Relaxed point defects in AlGeTe (R-3m)

Each is one defect in a periodic cell, named by the atoms that it adds and removes. Nearby atoms may have rearranged, and its site needn't be the most stable one. Unless it was free, the lattice is the bulk crystal's, which may come from another functional.

One Al vacancy (Al15Ge16Te16, charge -1), loosely relaxed in r2SCAN+rVV10:
47
Lattice="2.0277 -10.5361 0 -10.1383 -3.512 0 0 -4.6827 -11.8415" pbc="T T T"
Ge 0.003 -7.193 -11.735
Ge -6.074 -10.57 -11.485
Ge -4.05 -7.062 -11.459
Ge -6.014 -17.675 -11.395
Ge -8.039 -14.121 -11.411
Ge -4.125 -14.143 -11.376
Ge 0.008 -14.104 -11.419
Ge -2.106 -10.625 -11.426
Al 0.007 -7.196 -9.223
Al -8.106 -14.104 -8.96
Al -0.009 -14.14 -8.976
Al -6.072 -10.565 -9.022
Al -2.03 -10.599 -8.974
Al -4.061 -7.072 -8.997
Al -4.111 -14.135 -8.926
Al -8.062 -7.115 -8.947
Te 0.017 -4.874 -7.857
Te -8.125 -11.732 -7.774
Te -1.981 -8.237 -7.775
Te -6.123 -15.319 -7.653
Te -4.07 -11.761 -7.717
Te 0.004 -11.781 -7.723
Te -6.034 -8.27 -7.665
Te -4.069 -4.748 -7.693
Te -4.038 -13.886 -4.167
Te -8.129 -6.894 -4.158
Te -2 -3.39 -4.17
Te -8.178 -13.846 -4.09
Te -6.147 -10.426 -4.107
Te -2.019 -10.301 -4.121
Te -4.012 -6.927 -4.115
Te -0.001 -6.36 -3.088
Al -0.045 -11.674 -2.965
Al -8.092 -4.602 -2.997
Al -3.979 -4.522 -2.979
Al -4.055 -11.56 -2.912
Al -6.149 -8.019 -2.947
Al -8.127 -11.567 -2.725
Al -2.033 -8.024 -2.731
Ge -6.07 -8.222 -0.471
Ge -0.009 -4.993 -0.483
Ge -8.093 -4.734 -0.528
Ge -4.069 -4.696 -0.501
Ge -2.05 -1.202 -0.497
Ge -4.064 -11.753 -0.447
Ge -8.034 -11.792 -0.296
Ge -2.108 -8.297 -0.315

One Al vacancy (Al15Ge16Te16, charge -3), relaxed in r2SCAN+rVV10:
47
Lattice="2.0277 -10.5361 0 -10.1383 -3.512 0 0 -4.6827 -11.8415" pbc="T T T"
Ge -8.199 -13.999 -11.48
Ge -1.932 -10.501 -11.506
Ge 0.02 -7.116 -11.491
Ge -6.083 -17.555 -11.398
Ge 0.006 -14.052 -11.425
Ge -4.056 -14.047 -11.408
Ge -6.081 -10.539 -11.435
Ge -4.029 -7.041 -11.44
Al -2.014 -10.552 -9.065
Al -8.108 -14.065 -9.038
Al -4.061 -14.077 -8.96
Al 0.015 -14.067 -8.973
Al -6.083 -10.56 -8.987
Al -4.042 -7.052 -8.987
Al 0.008 -7.035 -9.046
Al -8.114 -7.032 -8.946
Te -6.086 -15.229 -7.674
Te -8.111 -11.73 -7.724
Te -4.036 -11.722 -7.721
Te 0.005 -11.716 -7.727
Te -6.069 -8.219 -7.697
Te -2 -8.227 -7.735
Te -4.044 -4.715 -7.698
Te 0.01 -4.714 -7.686
Te -8.127 -14.035 -4.066
Te -4.081 -14.014 -4.069
Te -6.12 -10.497 -4.056
Te -2.06 -10.509 -4.07
Te -4.058 -7.001 -4.067
Te -1.989 -3.516 -4.066
Te -8.183 -7.025 -4.009
Te -0.023 -6.942 -4.006
Al -0.021 -11.776 -2.884
Al -8.21 -11.672 -2.861
Al -6.15 -8.101 -2.862
Al -1.969 -8.148 -2.859
Al -8.115 -4.735 -2.862
Al -3.99 -4.608 -2.888
Al -4.081 -11.677 -2.84
Ge 0.007 -4.673 -0.885
Ge -8.105 -11.685 -0.396
Ge -4.055 -11.706 -0.379
Ge -6.101 -8.211 -0.399
Ge -2.036 -8.186 -0.396
Ge -8.126 -4.669 -0.397
Ge -4.043 -4.709 -0.421
Ge -1.999 -1.168 -0.415

One Al vacancy (Al15Ge16Te16, charge -2, atomic moments summing to 0.5 μB), loosely relaxed in r2SCAN+rVV10:
47
Lattice="2.0277 -10.5361 0 -10.1383 -3.512 0 0 -4.6827 -11.8415" pbc="T T T"
Ge 0.005 -7.083 -11.553
Ge -8.102 -14.073 -11.474
Ge -6.085 -10.551 -11.458
Ge -2.038 -10.564 -11.488
Ge -6.043 -17.609 -11.375
Ge -4.083 -14.089 -11.383
Ge 0.007 -14.072 -11.415
Ge -4.043 -7.045 -11.445
Al 0.012 -7.068 -9.085
Al -8.109 -14.073 -9.02
Al 0.008 -14.097 -8.965
Al -6.083 -10.553 -9
Al -2.015 -10.555 -9.037
Al -4.053 -7.052 -8.984
Al -4.081 -14.099 -8.937
Al -8.086 -7.064 -8.924
Te -6.107 -15.252 -7.663
Te -8.118 -11.734 -7.739
Te -4.046 -11.727 -7.732
Te 0.003 -11.729 -7.738
Te -6.048 -8.238 -7.665
Te -1.992 -8.221 -7.747
Te 0.014 -4.753 -7.713
Te -4.055 -4.724 -7.682
Te -8.147 -13.987 -4.102
Te -4.075 -13.963 -4.129
Te -6.133 -10.48 -4.074
Te -2.053 -10.441 -4.122
Te -8.164 -6.984 -4.095
Te -4.021 -6.977 -4.09
Te -1.982 -3.484 -4.114
Te -0.006 -6.687 -3.601
Al -0.041 -11.748 -2.937
Al -4.068 -11.64 -2.88
Al -6.149 -8.065 -2.92
Al -8.104 -4.699 -2.937
Al -3.992 -4.571 -2.945
Al -8.175 -11.671 -2.818
Al -1.985 -8.134 -2.823
Ge -0.004 -4.784 -0.602
Ge -8.11 -4.683 -0.463
Ge -4.073 -4.694 -0.471
Ge -2.035 -1.169 -0.463
Ge -8.06 -11.757 -0.365
Ge -4.06 -11.723 -0.408
Ge -6.072 -8.213 -0.448
Ge -2.071 -8.247 -0.372

One Ge vacancy (Al16Ge15Te16, charge -2), loosely relaxed in r2SCAN+rVV10:
47
Lattice="2.0277 -10.5361 0 -10.1383 -3.512 0 0 -4.6827 -11.8415" pbc="T T T"
Ge 0.002 -7.168 -11.784
Ge -8.213 -13.983 -11.677
Ge -1.944 -10.492 -11.72
Ge -0.012 -14.024 -11.472
Ge -6.12 -10.544 -11.476
Ge -4.049 -7.037 -11.499
Ge -6.017 -17.579 -11.397
Ge -4.046 -14.11 -11.392
Al -1.976 -10.544 -9.257
Al 0.026 -7.107 -9.302
Al -8.148 -14.037 -9.216
Al -4.044 -14.119 -8.959
Al 0.001 -14.078 -9.033
Al -6.093 -10.54 -9.031
Al -8.06 -7.048 -8.962
Al -4.054 -7.046 -9.036
Te -3.985 -11.697 -7.871
Te 0.009 -11.705 -7.852
Te -1.964 -8.235 -7.895
Te 0.016 -4.803 -7.874
Te -6.16 -15.207 -7.782
Te -8.137 -11.736 -7.839
Te -6.04 -8.224 -7.679
Te -4.019 -4.731 -7.696
Te -8.143 -13.993 -4.159
Te -4.054 -13.992 -4.237
Te -2.039 -10.49 -4.231
Te -4.047 -6.982 -4.169
Te -6.132 -10.483 -4.12
Te -8.274 -7.08 -3.688
Te -1.851 -3.588 -3.732
Te -0.013 -6.722 -3.508
Al -4.066 -11.661 -2.946
Al -0.045 -11.682 -2.905
Al -2.055 -8.206 -2.857
Al -6.05 -8.118 -2.851
Al -8.082 -4.618 -2.913
Al -4.074 -4.617 -2.908
Al -8.116 -11.716 -2.802
Al -0.012 -4.746 -1.192
Ge -4.049 -11.716 -0.473
Ge -4.109 -4.713 -0.46
Ge -8.126 -4.636 -0.465
Ge -2.031 -1.124 -0.456
Ge -8.043 -11.726 -0.356
Ge -6.038 -8.23 -0.4
Ge -2.101 -8.221 -0.416

One Ge vacancy (Al16Ge15Te16, charge -4), relaxed in r2SCAN+rVV10:
47
Lattice="2.0277 -10.5361 0 -10.1383 -3.512 0 0 -4.6827 -11.8415" pbc="T T T"
Ge -1.755 -10.499 -11.666
Ge 0.095 -7.28 -11.671
Ge 0 -14.113 -11.472
Ge -6.038 -10.502 -11.496
Ge -4.035 -7.041 -11.469
Ge -6.137 -17.485 -11.403
Ge -4.151 -14.048 -11.399
Al -8.047 -14.116 -9.636
Al -1.98 -10.6 -9.212
Al 0.064 -7.043 -9.215
Al -6.071 -10.536 -9.052
Al 0.009 -14.09 -9.023
Al -4.03 -7.06 -9.006
Al -8.062 -7.003 -8.952
Al -4.072 -14.133 -8.949
Te -8.081 -11.784 -7.949
Te 0.073 -11.716 -7.923
Te -1.943 -8.255 -7.869
Te -4.012 -11.715 -7.815
Te 0.033 -4.745 -7.785
Te -6.133 -15.214 -7.726
Te -6.034 -8.229 -7.695
Te -4.019 -4.739 -7.694
Te -4.093 -13.994 -4.153
Te -2.078 -10.505 -4.156
Te -8.144 -13.991 -4.067
Te -1.972 -3.522 -4.106
Te -6.171 -10.476 -3.979
Te -4.098 -7.018 -4.033
Te -8.187 -7.017 -3.923
Te -0.035 -6.947 -3.898
Al -0.051 -11.726 -2.894
Al -4.043 -4.601 -2.895
Al -4.083 -11.672 -2.844
Al -2.043 -8.2 -2.795
Al -8.121 -4.643 -2.823
Al -8.179 -11.693 -2.643
Al -6.131 -8.131 -2.639
Al -0.058 -4.62 -2.199
Ge -4.08 -11.696 -0.381
Ge -2.08 -8.232 -0.351
Ge -3.964 -4.691 -0.446
Ge -8.119 -4.618 -0.374
Ge -1.98 -1.244 -0.443
Ge -8.215 -11.459 -0.188
Ge -6.355 -8.235 -0.184
Ge -9.116 -8.791 -0.002

One Ge vacancy (Al16Ge15Te16, charge -1, atomic moments summing to 0.6 μB), loosely relaxed in r2SCAN+rVV10:
47
Lattice="2.0277 -10.5361 0 -10.1383 -3.512 0 0 -4.6827 -11.8415" pbc="T T T"
Ge -8.24 -13.969 -11.701
Ge -1.946 -10.463 -11.712
Ge -0.023 -7.141 -11.728
Ge -6.104 -10.564 -11.45
Ge -4.064 -7.022 -11.481
Ge -6.03 -17.567 -11.378
Ge -4.03 -14.095 -11.373
Ge 0.012 -14.019 -11.449
Al -8.16 -14.021 -9.23
Al -1.967 -10.518 -9.229
Al 0.014 -7.09 -9.239
Al -0.003 -14.068 -9.004
Al -6.095 -10.527 -9.002
Al -4.062 -7.032 -9.015
Al -4.037 -14.101 -8.937
Al -8.073 -7.035 -8.942
Te -3.98 -11.678 -7.864
Te -1.978 -8.222 -7.864
Te -6.169 -15.185 -7.794
Te -8.139 -11.735 -7.83
Te 0.013 -11.687 -7.846
Te 0.011 -4.783 -7.839
Te -6.052 -8.208 -7.67
Te -4.022 -4.72 -7.676
Te -8.141 -14.018 -4.179
Te -4.067 -14.025 -4.238
Te -2.042 -10.512 -4.246
Te -4.071 -6.998 -4.173
Te -6.132 -10.499 -4.149
Te -1.829 -3.612 -3.723
Te -8.339 -7.139 -3.602
Te -0.009 -6.749 -3.576
Al -4.074 -11.678 -2.965
Al -0.045 -11.691 -2.923
Al -2.055 -8.218 -2.895
Al -8.103 -4.635 -2.912
Al -4.076 -4.634 -2.92
Al -8.111 -11.733 -2.833
Al -6.05 -8.161 -2.846
Al 0.066 -4.72 -1.382
Ge -4.045 -11.711 -0.488
Ge -4.098 -4.691 -0.473
Ge -8.088 -4.647 -0.463
Ge -2.043 -1.13 -0.474
Ge -8.033 -11.73 -0.385
Ge -6.018 -8.245 -0.396
Ge -2.05 -8.232 -0.45

One Te vacancy (Al16Ge16Te15, charge +2), relaxed in r2SCAN+rVV10:
47
Lattice="2.0277 -10.5361 0 -10.1383 -3.512 0 0 -4.6827 -11.8415" pbc="T T T"
Ge 0.049 -14.077 -11.552
Ge -6.104 -17.592 -11.532
Ge 0.01 -6.939 -11.52
Ge -4.062 -14.055 -11.372
Ge -8.086 -14.037 -11.4
Ge -6.056 -10.555 -11.414
Ge -2.04 -10.523 -11.371
Ge -4.061 -7.044 -11.416
Al -0.351 -13.882 -9.167
Al 0.008 -7.409 -9.139
Al -7.767 -6.883 -9.14
Al -8.094 -14.117 -8.952
Al -6.082 -10.571 -8.962
Al -4.017 -7.048 -8.961
Al -4.084 -14.061 -8.904
Al -2.076 -10.559 -8.907
Te 0.008 -11.77 -7.675
Te -8.123 -11.737 -7.678
Te -6.08 -8.226 -7.668
Te -4.016 -4.714 -7.662
Te -6.108 -15.324 -7.625
Te -4.082 -11.734 -7.622
Te -1.987 -8.18 -7.634
Te -8.116 -14.018 -4.144
Te -4.045 -14.017 -4.133
Te -6.085 -10.505 -4.141
Te -2.046 -10.487 -4.117
Te -8.131 -7.031 -4.115
Te -4.069 -6.999 -4.119
Te -0.027 -6.975 -4.072
Te -2.018 -3.509 -4.132
Al -8.106 -11.675 -2.904
Al -4.063 -11.682 -2.878
Al -0.008 -11.694 -2.925
Al -6.083 -8.18 -2.864
Al -8.102 -4.669 -2.922
Al -4.048 -4.66 -2.87
Al -2.05 -8.163 -2.837
Al -0.008 -4.642 -2.812
Ge -8.054 -4.705 -0.461
Ge -2.072 -1.193 -0.464
Ge -8.099 -11.662 -0.444
Ge -4.04 -11.689 -0.402
Ge -6.072 -8.197 -0.401
Ge -2.055 -8.175 -0.362
Ge -4.056 -4.685 -0.407
Ge -0.003 -4.678 -0.334

One Te vacancy (Al16Ge16Te15, charge -2), loosely relaxed in r2SCAN+rVV10:
47
Lattice="2.0277 -10.5361 0 -10.1383 -3.512 0 0 -4.6827 -11.8415" pbc="T T T"
Ge -6.054 -17.584 -11.4
Ge -0.043 -14.06 -11.431
Ge -8.119 -14.047 -11.391
Ge -4.067 -14.042 -11.419
Ge -6.11 -10.509 -11.425
Ge -2.035 -10.505 -11.392
Ge -4.042 -6.995 -11.43
Ge -0.009 -6.857 -11.319
Al 0.179 -14.537 -8.986
Al -4.103 -14.202 -8.958
Al -8.242 -7.587 -8.961
Al -3.98 -7.098 -8.954
Al -8.106 -14.095 -8.923
Al -6.097 -10.625 -8.95
Al -1.935 -10.561 -8.927
Al 0.015 -5.98 -8.943
Te -6.14 -15.519 -7.818
Te 0.058 -11.961 -7.83
Te -4.028 -11.804 -7.756
Te -8.159 -11.708 -7.792
Te -1.812 -8.08 -7.834
Te -5.965 -8.304 -7.696
Te -4.099 -4.77 -7.705
Te -8.13 -13.996 -4.184
Te -4.051 -14.005 -4.17
Te -2.054 -10.466 -4.199
Te -8.149 -7.027 -4.151
Te -4.09 -6.988 -4.151
Te -2.022 -3.513 -4.159
Te -6.111 -10.517 -4.12
Te -0.013 -6.942 -4.022
Al -4.047 -11.67 -2.877
Al -0.029 -11.675 -2.94
Al -6.101 -8.171 -2.858
Al -2.069 -8.158 -2.855
Al -8.117 -4.655 -2.931
Al -4.063 -4.651 -2.866
Al -8.117 -11.703 -2.812
Al -0.012 -4.589 -2.741
Ge -8.13 -4.659 -0.493
Ge -2.043 -1.149 -0.502
Ge -8.12 -11.72 -0.369
Ge -4.06 -11.691 -0.419
Ge -6.104 -8.176 -0.398
Ge -2.055 -8.159 -0.404
Ge -4.071 -4.658 -0.401
Ge -0.007 -4.561 -0.268

One Te vacancy (Al16Ge16Te15, charge -4), loosely relaxed in r2SCAN+rVV10:
47
Lattice="2.0277 -10.5361 0 -10.1383 -3.512 0 0 -4.6827 -11.8415" pbc="T T T"
Ge -6.061 -17.522 -11.419
Ge -8.11 -14.071 -11.391
Ge -4.052 -14.071 -11.408
Ge 0.019 -14.06 -11.392
Ge -2.029 -10.553 -11.404
Ge -6.123 -10.516 -11.435
Ge -4.022 -6.992 -11.421
Ge -0.013 -6.841 -11.221
Al 0.635 -14.446 -8.98
Al -6.178 -10.573 -8.956
Al -8.71 -7.451 -9.041
Al -4.096 -14.263 -8.93
Al -8.092 -14.131 -8.905
Al -2.022 -10.635 -8.928
Al -4.029 -7.091 -8.926
Al 0.022 -6.178 -8.705
Te 0.021 -11.912 -7.821
Te -8.186 -11.756 -7.778
Te -4.117 -11.837 -7.8
Te -1.987 -8.285 -7.775
Te -6.148 -8.219 -7.834
Te -3.985 -4.718 -7.793
Te -6.145 -15.481 -7.743
Te -1.983 -10.466 -4.288
Te -8.092 -13.998 -4.207
Te -4.033 -14.003 -4.173
Te -6.057 -10.486 -4.182
Te -4.088 -6.98 -4.186
Te -8.131 -6.999 -4.11
Te -0.022 -6.911 -4.069
Te -2.001 -3.5 -4.119
Al -8.09 -11.667 -2.894
Al -3.979 -11.628 -2.914
Al 0.005 -11.641 -2.912
Al -6.069 -8.174 -2.853
Al -2.06 -8.181 -2.879
Al -4.054 -4.658 -2.857
Al -8.107 -4.616 -2.876
Al 0.009 -4.59 -2.708
Ge -8.118 -11.711 -0.467
Ge -4.031 -11.698 -0.469
Ge -2.02 -1.142 -0.478
Ge -6.089 -8.195 -0.392
Ge -2.023 -8.218 -0.419
Ge -4.062 -4.669 -0.392
Ge -8.153 -4.634 -0.447
Ge -0.002 -4.556 -0.235

One Te vacancy (Al16Ge16Te15, charge -1, atomic moments summing to 0.4 μB), relaxed in r2SCAN+rVV10:
47
Lattice="2.0277 -10.5361 0 -10.1383 -3.512 0 0 -4.6827 -11.8415" pbc="T T T"
Ge -6.073 -17.6 -11.429
Ge -4.062 -14.061 -11.398
Ge 0 -14.088 -11.429
Ge -8.113 -14.049 -11.397
Ge -6.1 -10.523 -11.444
Ge -2.027 -10.522 -11.389
Ge -4.044 -7.017 -11.433
Ge 0.004 -6.907 -11.368
Al 0.229 -14.438 -8.974
Al -6.099 -10.583 -8.975
Al -8.308 -7.436 -8.979
Al -4.035 -7.075 -8.962
Al 0.026 -6.193 -8.958
Al -4.068 -14.165 -8.938
Al -8.137 -14.043 -8.935
Al -1.952 -10.551 -8.929
Te -6.157 -15.439 -7.792
Te 0.061 -11.919 -7.786
Te -8.2 -11.613 -7.792
Te -1.873 -8.066 -7.809
Te -4.05 -11.761 -7.738
Te -6.066 -8.259 -7.713
Te -4.03 -4.752 -7.697
Te -8.125 -14.004 -4.183
Te -4.045 -14.018 -4.167
Te -2.055 -10.485 -4.16
Te -8.137 -7.042 -4.157
Te -2.018 -3.519 -4.16
Te -6.104 -10.519 -4.13
Te -4.062 -7.011 -4.12
Te -0.018 -6.958 -4.034
Al -4.063 -11.689 -2.869
Al -0.015 -11.69 -2.938
Al -6.092 -8.183 -2.856
Al -8.113 -4.671 -2.948
Al -4.052 -4.663 -2.869
Al -8.113 -11.699 -2.84
Al -2.043 -8.18 -2.819
Al -0.006 -4.606 -2.769
Ge -8.12 -4.676 -0.505
Ge -2.037 -1.175 -0.493
Ge -8.112 -11.715 -0.389
Ge -4.062 -11.708 -0.402
Ge -6.092 -8.193 -0.395
Ge -2.036 -8.188 -0.36
Ge -4.06 -4.675 -0.405
Ge -0.004 -4.601 -0.298

One Te vacancy (Al16Ge16Te15, charge -3, atomic moments summing to 0.3 μB), loosely relaxed in r2SCAN+rVV10:
47
Lattice="2.0277 -10.5361 0 -10.1383 -3.512 0 0 -4.6827 -11.8415" pbc="T T T"
Ge -6.034 -17.548 -11.42
Ge -8.122 -14.052 -11.39
Ge -4.062 -14.051 -11.428
Ge -0.047 -14.049 -11.43
Ge -6.116 -10.514 -11.428
Ge -2.033 -10.521 -11.397
Ge -4.034 -6.991 -11.433
Ge -0.011 -6.811 -11.222
Al 0.281 -14.505 -9
Al -4.106 -14.251 -8.964
Al -6.13 -10.642 -8.952
Al -8.328 -7.54 -9.006
Al -3.967 -7.134 -8.952
Al -8.079 -14.114 -8.917
Al -1.989 -10.625 -8.926
Al 0.028 -5.934 -8.805
Te -6.137 -15.541 -7.789
Te 0.055 -11.96 -7.84
Te -4.07 -11.862 -7.77
Te -8.177 -11.744 -7.798
Te -6.016 -8.296 -7.756
Te -1.866 -8.222 -7.829
Te -4.053 -4.775 -7.751
Te -2.013 -10.456 -4.269
Te -8.12 -13.994 -4.182
Te -4.046 -14.003 -4.166
Te -4.102 -6.977 -4.184
Te -6.098 -10.496 -4.137
Te -8.158 -7.01 -4.124
Te -2.016 -3.502 -4.134
Te -0.012 -6.916 -4.019
Al -0.027 -11.655 -2.925
Al -4.003 -11.633 -2.914
Al -6.094 -8.162 -2.857
Al -2.08 -8.162 -2.886
Al -4.062 -4.654 -2.861
Al -8.115 -4.635 -2.899
Al -8.108 -11.687 -2.826
Al -0.013 -4.578 -2.697
Ge -4.034 -11.677 -0.467
Ge -8.144 -4.644 -0.461
Ge -2.031 -1.142 -0.485
Ge -8.122 -11.722 -0.386
Ge -6.104 -8.183 -0.397
Ge -2.061 -8.167 -0.436
Ge -4.07 -4.662 -0.396
Ge -0.01 -4.529 -0.221

One interstitial Al atom (Al17Ge16Te16, charge -1), loosely relaxed in r2SCAN+rVV10:
49
Lattice="2.0277 -10.5361 0 -10.1383 -3.512 0 0 -4.6827 -11.8415" pbc="T T T"
Ge -4.004 -14.041 -11.52
Ge -6.042 -17.531 -11.368
Ge -8.077 -14.051 -11.372
Ge 0.057 -14.021 -11.4
Ge -6.028 -10.5 -11.363
Ge -1.992 -10.525 -11.352
Ge -4.008 -7.008 -11.391
Ge 0.039 -7.008 -11.414
Al -4.15 -15.593 -9.414
Al -2.713 -13.135 -9.434
Al -0.038 -6.968 -8.957
Al -8.06 -14.057 -8.902
Al -0.175 -13.868 -8.932
Al -6.044 -10.547 -8.892
Al -8.04 -6.981 -8.868
Al -4.292 -6.926 -8.922
Al -1.999 -10.538 -8.846
Te -2.086 -8.109 -7.772
Te -0.064 -4.617 -7.79
Te -8.128 -11.683 -7.72
Te -6.112 -15.176 -7.557
Te -4.068 -11.662 -7.566
Te 0.082 -11.602 -7.549
Te -6.123 -8.284 -7.537
Te -4.081 -4.655 -7.473
Te -6.057 -10.478 -4.161
Te -1.985 -10.492 -4.162
Te 0.043 -6.961 -4.187
Te -8.068 -14.002 -4.094
Te -4.034 -14.027 -4.144
Te -8.092 -6.979 -4.085
Te -4.045 -6.967 -4.149
Te -1.99 -3.467 -4.083
Al -4.029 -11.667 -2.932
Al -8.081 -11.64 -2.867
Al -1.99 -8.131 -2.939
Al 0.026 -11.645 -2.839
Al -6.043 -8.158 -2.841
Al 0.038 -4.67 -2.826
Al -8.061 -4.635 -2.818
Al -4.028 -4.638 -2.846
Ge -4.013 -11.748 -0.475
Ge -1.939 -8.148 -0.474
Ge -8.067 -11.681 -0.413
Ge -6.082 -8.149 -0.363
Ge -8.066 -4.66 -0.363
Ge -4.014 -4.664 -0.388
Ge 0.038 -4.672 -0.368
Ge -1.996 -1.139 -0.391

One interstitial Al atom (Al17Ge16Te16, charge -3), loosely relaxed in r2SCAN+rVV10:
49
Lattice="2.0277 -10.5361 0 -10.1383 -3.512 0 0 -4.6827 -11.8415" pbc="T T T"
Ge -8.132 -14.004 -11.529
Ge -0.009 -14.028 -11.461
Ge -6.028 -10.488 -11.482
Ge -6.082 -17.525 -11.422
Ge -4.049 -13.965 -11.43
Ge -4.049 -7.06 -11.449
Ge -0.034 -7.001 -11.44
Ge -2.083 -10.465 -11.289
Al -8.254 -13.944 -9.081
Al -5.439 -10.236 -9.086
Al -4.076 -7.936 -9.12
Al -4.039 -13.976 -8.965
Al -0.08 -13.977 -9.006
Al -8.146 -7.018 -8.965
Al 0.006 -7.03 -8.98
Al -2.439 -10.322 -8.872
Te -7.962 -11.607 -7.97
Te -4.094 -4.82 -7.953
Te -6.183 -15.144 -7.839
Te -0.116 -11.617 -7.834
Te -0.067 -4.645 -7.774
Te -6.274 -8.147 -7.476
Te -1.934 -8.091 -7.518
Te -4.084 -11.831 -7.411
Al -6.205 -5.65 -5.872
Te -4.132 -7.055 -4.393
Te 0.192 -7.007 -4.369
Te -2.008 -3.306 -4.433
Te -8.071 -14.004 -4.127
Te -6.028 -10.508 -4.094
Te -8.221 -7.001 -3.954
Te -3.92 -14.012 -3.899
Te -2.007 -10.265 -3.919
Al -8.076 -11.665 -2.902
Al -0.018 -11.654 -2.92
Al -6.082 -8.122 -2.914
Al -3.322 -5.041 -2.866
Al -3.96 -11.599 -2.807
Al -1.936 -7.47 -2.792
Al -0.601 -4.963 -2.839
Al -8.059 -4.617 -2.828
Ge -4.03 -4.669 -0.573
Ge -6.074 -8.145 -0.458
Ge -2.053 -1.156 -0.451
Ge -8.127 -11.681 -0.444
Ge -4.046 -11.654 -0.356
Ge -2.023 -8.081 -0.388
Ge -8.121 -4.657 -0.377
Ge -0.087 -4.657 -0.433

One interstitial Al atom (Al17Ge16Te16, charge -2, atomic moments summing to 0.3 μB), loosely relaxed in r2SCAN+rVV10:
49
Lattice="2.0277 -10.5361 0 -10.1383 -3.512 0 0 -4.6827 -11.8415" pbc="T T T"
Ge -6.076 -17.506 -11.452
Ge -8.111 -13.996 -11.53
Ge 0.01 -14.023 -11.482
Ge -6.046 -10.475 -11.463
Ge -4.053 -7.033 -11.478
Ge -0.022 -6.993 -11.451
Ge -4.035 -13.98 -11.432
Ge -2.044 -10.471 -11.276
Al -8.186 -13.958 -9.078
Al -4.108 -7.541 -9.059
Al -4.006 -13.99 -8.974
Al -0.053 -14.041 -9.032
Al -5.79 -10.329 -9.022
Al -8.145 -6.983 -8.995
Al 0.003 -7.017 -8.992
Al -2.131 -10.463 -8.842
Te -7.994 -11.621 -7.877
Te -4.074 -4.843 -7.898
Te -6.127 -15.133 -7.8
Te 0.002 -11.696 -7.757
Te -0.026 -4.651 -7.763
Te -1.962 -8.141 -7.576
Te -4.064 -11.74 -7.54
Te -6.232 -8.13 -7.522
Al -6.306 -5.71 -5.769
Te -4.097 -7.067 -4.403
Te 0.152 -6.982 -4.373
Te -1.969 -3.346 -4.387
Te -8.072 -13.994 -4.13
Te -6.046 -10.483 -4.133
Te -1.995 -10.279 -3.969
Te -8.189 -6.969 -3.987
Te -3.896 -14.026 -3.927
Al -0.01 -11.66 -2.931
Al -8.1 -11.637 -2.927
Al -3.966 -11.584 -2.865
Al -6.073 -8.11 -2.919
Al -3.493 -4.986 -2.874
Al -1.975 -7.57 -2.811
Al -8.057 -4.603 -2.84
Al -0.831 -5.112 -2.72
Ge -8.118 -11.665 -0.466
Ge -6.056 -8.135 -0.451
Ge -4.02 -4.678 -0.496
Ge -2.042 -1.147 -0.463
Ge -4.044 -11.644 -0.413
Ge -2.016 -8.089 -0.385
Ge -8.121 -4.641 -0.395
Ge -0.054 -4.647 -0.431

One interstitial Ge atom (Al16Ge17Te16, charge +2), loosely relaxed in r2SCAN+rVV10:
49
Lattice="2.0277 -10.5361 0 -10.1383 -3.512 0 0 -4.6827 -11.8415" pbc="T T T"
Ge -4.121 -14.081 -11.471
Ge 0.057 -14.081 -11.504
Ge -2.034 -10.471 -11.461
Ge -6.076 -17.576 -11.396
Ge -8.082 -14.041 -11.372
Ge -6.119 -10.521 -11.369
Ge -4.05 -7.05 -11.368
Ge 0.012 -7.028 -11.389
Ge -2.025 -12.91 -10.085
Al -8.094 -14.055 -8.915
Al -4.103 -14.091 -8.883
Al 0.062 -14.1 -8.904
Al -6.099 -10.552 -8.912
Al -2.034 -10.502 -8.884
Al -8.079 -7.054 -8.939
Al -4.066 -7.056 -8.91
Al 0.033 -7.061 -8.931
Te -6.091 -15.268 -7.651
Te -2.008 -8.187 -7.657
Te 0.045 -4.719 -7.679
Te -8.095 -11.739 -7.64
Te -4.081 -11.712 -7.627
Te 0.031 -11.717 -7.648
Te -6.073 -8.223 -7.647
Te -4.043 -4.729 -7.635
Te -2.028 -10.58 -4.189
Te -4.115 -6.961 -4.216
Te 0.044 -6.975 -4.179
Te -8.119 -14.025 -4.116
Te -4.075 -14.026 -4.126
Te -6.082 -10.513 -4.126
Te -8.132 -7.001 -4.131
Te -2.038 -3.495 -4.113
Al -2.046 -8.172 -3.184
Al -8.105 -11.692 -2.874
Al -4.058 -11.69 -2.877
Al 0.008 -11.689 -2.868
Al -6.093 -8.168 -2.894
Al -8.114 -4.669 -2.864
Al -4.068 -4.656 -2.876
Al -0.005 -4.662 -2.868
Ge -2.047 -8.187 -0.71
Ge -4.04 -11.766 -0.41
Ge -8.061 -11.659 -0.409
Ge -6.126 -8.131 -0.423
Ge -8.128 -4.678 -0.407
Ge -4.133 -4.679 -0.407
Ge 0.058 -4.67 -0.402
Ge -2.045 -1.233 -0.404
